Relaxed crystal structures

BiCuSe (Pnma), relaxed in r2SCAN+rVV10:
{"group": "Pnma", "cell": {"a": 12.317, "b": 4.194, "c": 5.999}, "sites": [["Cu", "4c", 0.2013, 0.25, 0.0378], ["Bi", "4c", 0.0238, 0.25, 0.3253], ["Se", "4c", 0.3181, 0.25, 0.3536]]}

CuPSe (Pnma), relaxed in r2SCAN+rVV10:
{"group": "Pnma", "cell": {"a": 11.484, "b": 3.703, "c": 5.386}, "sites": [["Cu", "4c", 0.1554, 0.25, 0.1079], ["P", "4c", 0.0112, 0.25, 0.3727], ["Se", "4c", 0.3357, 0.25, 0.3277]]}
